Relaxed structures: ZnTe/Zn0.6875Mg0.3125Te on ZnTe(001)

Each layer is strained to the substrate's lattice, and an alloy is one quasirandom cell.

Bulk Zn0.6875Mg0.3125Te, strained in its (001) plane (5 Mg, 16 Te and 11 Zn atoms), relaxed in r2SCAN+rVV10:
32
Lattice="8.6083 0 0 0 8.6083 0 0 0 12.6805" pbc="T T T"
Mg 4.303 0.004 0.849
Zn 0.021 0.02 0.877
Zn 0.013 4.278 0.871
Zn 4.284 4.266 0.87
Te 2.146 4.297 2.424
Te 6.455 4.288 2.405
Te 2.088 0 2.47
Te 6.537 0.005 2.457
Zn 2.116 2.152 3.963
Zn 6.481 2.153 3.964
Zn 6.498 6.449 3.964
Zn 2.125 6.451 3.963
Te 4.297 2.101 5.434
Te 4.301 6.525 5.447
Te 8.607 2.16 5.522
Te 0.018 6.441 5.542
Zn 4.276 0.023 7.039
Zn 0.021 0.013 7.056
Zn 0.03 4.285 7.066
Mg 4.293 4.304 7.07
Te 6.448 0.004 8.548
Te 2.149 0.072 8.638
Te 6.54 4.321 8.625
Te 2.078 4.247 8.709
Zn 2.104 2.15 10.304
Mg 6.482 2.151 10.281
Mg 2.121 6.478 10.324
Mg 6.486 6.483 10.303
Te 4.231 2.21 11.882
Te 0.054 2.138 11.983
Te 4.309 6.368 11.97
Te 8.603 6.463 12.067

A superlattice of the two layers (6 Mg, 48 Te and 42 Zn atoms), relaxed in r2SCAN:
96
Lattice="8.6083 0 0 0 8.6083 0 0 0 37.2817" pbc="T T T"
Zn 4.309 4.302 0.714
Zn 8.605 4.305 0.726
Zn 4.309 8.593 0.695
Zn 8.603 8.597 0.7
Te 2.156 4.305 2.239
Te 6.453 4.304 2.247
Te 2.153 8.602 2.225
Te 6.455 8.604 2.234
Zn 2.153 2.147 3.761
Zn 6.455 2.148 3.767
Zn 2.153 6.457 3.767
Zn 6.455 6.457 3.771
Te 0.001 2.148 5.291
Te 4.302 2.147 5.293
Te 0.001 6.454 5.295
Te 4.303 6.454 5.296
Zn -0.001 4.299 6.823
Zn 4.302 4.299 6.822
Zn -0.001 8.605 6.823
Zn 4.302 8.605 6.822
Te 2.152 -0.001 8.349
Te 6.454 -0.001 8.348
Te 2.151 4.302 8.353
Te 6.454 4.302 8.352
Zn 2.153 2.149 9.88
Zn 6.454 2.149 9.879
Zn 2.153 6.458 9.879
Zn 6.454 6.458 9.878
Te -0.001 2.141 11.406
Te 4.304 2.145 11.416
Te 0 6.462 11.406
Te 4.304 6.458 11.416
Zn 0.001 4.302 12.919
Zn 4.303 4.301 12.942
Zn -0.001 8.606 12.953
Zn 4.303 8.605 12.959
Te 2.138 4.304 14.458
Te 6.471 4.304 14.456
Te 2.149 8.606 14.494
Te 6.458 8.606 14.492
Zn 2.138 2.167 16.007
Zn 6.471 2.167 16.003
Zn 2.136 6.44 16.012
Zn 6.471 6.439 16.01
Te 4.307 2.221 17.51
Te 4.305 6.379 17.509
Te 8.607 2.161 17.567
Te 8.607 6.452 17.569
Zn 0.007 0.006 19.098
Zn 0 4.305 19.123
Zn 4.302 4.298 19.129
Mg 4.315 8.603 19.114
Te 2.147 4.31 20.666
Te 6.461 4.314 20.677
Te 2.079 8.607 20.702
Te 6.545 8.604 20.715
Zn 2.111 2.156 22.206
Zn 6.483 2.157 22.215
Zn 2.128 6.458 22.223
Zn 6.505 6.457 22.244
Te 4.294 2.107 23.688
Te 4.299 6.523 23.717
Te 0.001 2.165 23.781
Te 0.026 6.448 23.816
Zn 0.023 0.022 25.332
Zn 4.28 0.028 25.3
Zn 0.026 4.286 25.337
Mg 4.283 4.301 25.341
Te 6.449 0.006 26.825
Te 2.155 0.072 26.908
Te 6.533 4.316 26.9
Te 2.075 4.25 26.981
Zn 2.102 2.15 28.573
Mg 6.48 2.146 28.565
Mg 2.116 6.478 28.593
Mg 6.494 6.479 28.58
Te 4.228 2.213 30.151
Te 4.308 6.385 30.237
Te 0.057 2.134 30.263
Te -0.001 6.474 30.35
Mg 4.296 0.018 31.806
Zn 0.021 4.279 31.829
Zn 4.283 4.273 31.813
Zn 0.026 0.024 31.863
Te 6.452 4.277 33.345
Te 6.516 0.015 33.426
Te 2.156 4.295 33.383
Te 2.107 0.003 33.46
Zn 6.462 2.165 34.942
Zn 2.147 6.437 34.941
Zn 6.469 6.432 34.897
Zn 2.143 2.166 34.954
Te 4.317 6.44 36.442
Te 4.307 2.153 36.464
Te 8.604 2.163 36.481
Te 8.599 6.434 36.461
